MgNiO3 (R-3)

The starting structure is a guess, made by putting other elements into another crystal's structure, and relaxing or resizing it with learned potentials.

The geometry is from HSE06 (our DFT code, 420 eV cutoff) under symmetry constraints. Single-point runs followed with G0W0@r2SCAN (VASP). Values from r2SCAN (our DFT code) follow a separate relaxation.

Computing times, on virtual CPUs of a shared AMD EPYC server
Method | k-points | One run
HSE06 (our DFT code) | 7×7×7 | 45 s on 4 CPUs
HSE06 (VASP) | 3×3×3 | not given
r2SCAN (our DFT code) | 7×7×7 | 44 s on 1 CPU
r2SCAN+rVV10 (our DFT code) | 7×7×7 | 22 s on 1 CPU
TASK (VASP) | 7×7×7 | not given
HISS (our DFT code) | 4×4×4 | 46 s on 1 CPU
G0W0@r2SCAN (VASP) | 6×6×6 | not given
PBEsol+DMFT (w2dynamics) | 8×8×8 | not given
One run is the wall time to compute the 10-atom cell from scratch, at fixed geometry with those k-points, plus any analysis of its bands, orbitals and charges, which differs between methods. Semilocal runs correct the energies, forces and stresses of HSE06 (VASP) for a coarse k-mesh, and a single run's time leaves them out. DMFT's k-points and times are for primitive cells, which can have fewer atoms, and one run covers its bands and all the iterations of its loop.

The G0W0@r2SCAN gap is rough, as its basis and k-mesh aren't fully converged. The properties listed below are for a state with no moment on Ni.

The crystal is trigonal (R-3). Its primitive cell in POSCAR format:
MgNiO3
1.0
-2.4279 -1.4017 -4.5104
0 2.8035 -4.5104
2.4279 -1.4017 -4.5104
O Mg Ni
6 2 2
Direct
0.5451 0.9422 0.2843
0.4549 0.0578 0.7157
0.2843 0.5451 0.9422
0.7157 0.4549 0.0578
0.9422 0.2843 0.5451
0.0578 0.7157 0.4549
0.1388 0.1388 0.1388
0.8612 0.8612 0.8612
0.3391 0.3391 0.3391
0.6609 0.6609 0.6609

Mg has 6 O at 1.99 to 2.17 Å; Ni has 6 O at 1.84 to 1.87 Å.

At 0 K, PBEsol in our DFT code finds no imaginary vibration at the zone centre.

Method | Band gap (eV) | Formation energy (eV/atom) | Volume per atom (Å³)
HSE06 | 3.21 | −1.556 | 9.21
G0W0@r2SCAN | 2.85 | n/a | n/a
r2SCAN | 1.63 | −1.744 | 9.28

In HSE06 the gap is nearly direct; the valence edge is mainly O p. Dynamical mean-field theory (PBEsol+DMFT in w2dynamics; U = 8.9 eV and J = 0.93 eV on Ni d; a static U of 8 eV on O p) describes the paramagnet at 600 K. Such results depend on U and J, and a gap is typically 0.6 eV off. The paramagnet is an insulator, whose states are 52% Ni d just below the gap and 52% just above. It has a gap of about 1.7 eV and no large unscreened d moment.